Relaxed structures: I4/mmm In(110) on Pnma Bi2S3(100)

12 cells of In(110) on 3 of Bi2S3(100), with [5-5-1] along [011]; the film is strained by +2.9% and −2.6% in the plane and +0.2% along its normal. The learned potential PET-MAD placed the film on the substrate, for up to three pairs of terminations. DFT then relaxed up to 6 Å on each side of the interface, with the rest of the substrate held and the rest of the film rigid, and the same atoms of each slab alone.

The interface (Bi48In60S72), relaxed in r2SCAN+rVV10:
180
Lattice="3.9862 11.1017 0 -11.9586 0 0 0 0 48" pbc="T T F"
S -10.97 2.112 7.248
S -6.983 2.112 7.248
S -2.997 2.112 7.248
Bi -8.978 0.486 8.006
Bi -4.991 0.486 8.006
Bi -1.005 0.486 8.006
S -8.979 5.05 8.206
S -4.992 5.05 8.206
S -1.006 5.05 8.206
S -6.982 9.658 9.226
S -2.996 9.658 9.226
S 0.99 9.658 9.226
Bi -6.985 3.841 9.42
Bi -2.999 3.841 9.42
Bi 0.987 3.841 9.42
Bi -8.975 7.551 9.994
Bi -4.989 7.551 9.994
Bi -1.002 7.551 9.994
S -8.977 1.465 10.35
S -4.99 1.465 10.35
S -1.004 1.465 10.35
S -6.983 6.193 11.175
S -2.997 6.193 11.175
S 0.989 6.193 11.175
Bi -6.982 10.809 11.581
Bi -2.996 10.809 11.581
Bi 0.99 10.809 11.581
S -4.989 9.006 12.225
S -1.002 9.006 12.225
S 2.984 9.006 12.225
S -6.976 3.408 13.039
S -2.99 3.408 13.039
S 0.997 3.408 13.039
Bi -8.969 5.189 13.653
Bi -4.983 5.189 13.653
Bi -0.997 5.189 13.653
S -8.969 0.631 14.089
S -4.983 0.631 14.089
S -0.997 0.631 14.089
S -6.976 6.979 14.921
S -2.99 6.979 14.921
S 0.997 6.979 14.921
Bi -10.962 1.936 15.312
Bi -6.976 1.936 15.312
Bi -2.99 1.936 15.312
Bi -4.983 9.166 15.643
Bi -0.997 9.166 15.643
Bi 2.99 9.166 15.643
S -8.969 4.123 16.035
S -4.983 4.123 16.035
S -0.997 4.123 16.035
S -6.976 10.471 16.866
S -2.99 10.471 16.866
S 0.997 10.471 16.866
Bi -6.976 5.913 17.303
Bi -2.99 5.913 17.303
Bi 0.997 5.913 17.303
S -8.969 7.694 17.916
S -4.983 7.694 17.916
S -0.997 7.694 17.916
S -10.962 2.143 18.729
S -6.976 2.143 18.729
S -2.99 2.143 18.729
Bi -8.969 0.362 19.342
Bi -4.983 0.362 19.342
Bi -0.997 0.362 19.342
S -8.969 4.92 19.779
S -4.983 4.92 19.779
S -0.997 4.92 19.779
S -6.976 9.674 20.611
S -2.99 9.674 20.611
S 0.997 9.674 20.611
Bi -6.976 3.615 21.002
Bi -2.99 3.615 21.002
Bi 0.997 3.615 21.002
Bi -8.969 7.487 21.333
Bi -4.983 7.487 21.333
Bi -0.997 7.487 21.333
S -8.969 1.428 21.724
S -4.983 1.428 21.724
S -0.997 1.428 21.724
S -6.976 6.182 22.556
S -2.99 6.182 22.556
S 0.997 6.182 22.556
Bi -6.976 10.739 22.993
Bi -2.99 10.739 22.993
Bi 0.997 10.739 22.993
S -4.983 8.958 23.606
S -0.997 8.958 23.606
S 2.99 8.958 23.606
S 1.034 3.475 24.45
S -6.925 3.481 24.453
S -2.966 3.487 24.462
Bi -4.906 5.347 25.046
Bi -8.925 5.298 25.052
Bi -0.935 5.356 25.08
S -8.916 0.64 25.472
S -4.937 0.613 25.508
S -0.979 0.65 25.478
S -6.954 7.077 26.225
S -2.942 7.127 26.178
S 1.014 7.071 26.225
Bi -10.929 1.985 26.643
Bi -6.942 1.995 26.645
Bi -2.946 2.017 26.65
Bi -4.919 9.204 27.004
Bi 3.034 9.212 27.012
Bi -0.95 9.227 27.066
S -4.958 4.157 27.444
S -8.93 4.128 27.458
S -0.942 4.113 27.463
S -6.943 10.503 28.261
S -2.956 10.511 28.31
S 1.062 10.517 28.339
Bi -2.972 5.816 28.712
Bi 1.042 5.833 28.717
Bi -6.934 5.85 28.652
S -8.956 7.648 29.345
S -4.93 7.615 29.276
S -0.981 7.576 29.373
In 1.746 9.846 30.907
In -1.333 2.458 31.049
In -7.36 10.967 30.963
In -4.352 1.459 31.067
In -2.976 10.554 31.079
In -9.028 1.893 31.228
In -6.547 3.78 31.274
In -3.591 4.759 31.525
In 1.188 4.427 31.582
In -5.477 8.578 31.765
In -8.024 6.563 31.853
In -0.418 8 31.925
In -1.239 5.195 33.525
In -1.929 0.517 33.62
In -6.708 1.642 33.649
In -3.021 7.983 33.592
In -0.793 10.44 33.557
In -5.566 6.013 33.7
In 0.674 2.295 33.764
In -8.51 4.155 33.847
In 1.551 6.83 33.823
In -8.074 9.053 33.754
In -5.269 10.896 33.815
In -3.835 3.114 33.931
In -11.5 0.041 36.077
In -4.192 0.967 36.077
In -8.843 1.892 36.077
In -1.535 2.817 36.077
In -6.185 3.742 36.077
In 1.123 4.667 36.077
In -3.528 5.592 36.077
In -8.178 6.517 36.077
In -0.87 7.443 36.077
In -5.521 8.368 36.077
In 1.787 9.293 36.077
In -2.863 10.218 36.077
In -1.866 0.499 38.416
In -6.516 1.424 38.416
In 0.792 2.349 38.416
In -3.859 3.274 38.416
In -8.509 4.199 38.416
In -1.201 5.124 38.416
In -5.852 6.05 38.416
In 1.456 6.975 38.416
In -3.195 7.9 38.416
In -7.845 8.825 38.416
In -0.537 9.75 38.416
In -5.188 10.675 38.416
In -11.499 0.04 40.756
In -4.191 0.965 40.756
In -8.841 1.89 40.756
In -1.533 2.816 40.756
In -6.184 3.741 40.756
In 1.124 4.666 40.756
In -3.526 5.591 40.756
In -8.177 6.516 40.756
In -0.869 7.441 40.756
In -5.52 8.366 40.756
In 1.788 9.291 40.756
In -2.862 10.217 40.756

The strained slab of I4/mmm In(110) alone (In60), relaxed in r2SCAN+rVV10:
60
Lattice="3.9862 11.1017 0 -11.9586 0 0 0 0 22.4" pbc="T T F"
In -11.507 0.109 6.542
In -4.202 1.057 6.535
In -8.843 1.96 6.542
In -1.522 2.878 6.545
In -6.2 3.824 6.531
In 1.127 4.74 6.549
In -3.533 5.667 6.52
In -8.182 6.607 6.539
In -0.874 7.504 6.529
In -5.521 8.435 6.548
In 1.77 9.368 6.546
In -2.873 10.293 6.526
In -1.878 0.568 8.885
In -6.516 1.505 8.876
In 0.791 2.419 8.888
In -3.86 3.355 8.873
In -8.511 4.278 8.88
In -1.212 5.2 8.876
In -5.844 6.119 8.881
In 1.448 7.054 8.885
In -3.189 7.968 8.875
In -7.85 8.901 8.882
In -0.558 9.832 8.871
In -5.184 10.748 8.882
In -11.501 0.107 11.202
In -4.193 1.032 11.202
In -8.843 1.957 11.202
In -1.535 2.882 11.202
In -6.186 3.807 11.202
In 1.122 4.732 11.202
In -3.528 5.657 11.202
In -8.179 6.583 11.202
In -0.871 7.508 11.202
In -5.521 8.433 11.202
In 1.787 9.358 11.202
In -2.864 10.283 11.202
In -1.866 0.564 13.54
In -6.517 1.489 13.54
In 0.791 2.414 13.54
In -3.86 3.339 13.54
In -8.51 4.264 13.54
In -1.202 5.189 13.54
In -5.853 6.115 13.54
In 1.455 7.04 13.54
In -3.195 7.965 13.54
In -7.846 8.89 13.54
In -0.538 9.815 13.54
In -5.188 10.74 13.54
In -11.499 0.105 15.88
In -4.191 1.03 15.88
In -8.842 1.956 15.88
In -1.534 2.881 15.88
In -6.185 3.806 15.88
In 1.123 4.731 15.88
In -3.527 5.656 15.88
In -8.178 6.581 15.88
In -0.87 7.506 15.88
In -5.52 8.432 15.88
In 1.788 9.357 15.88
In -2.863 10.282 15.88
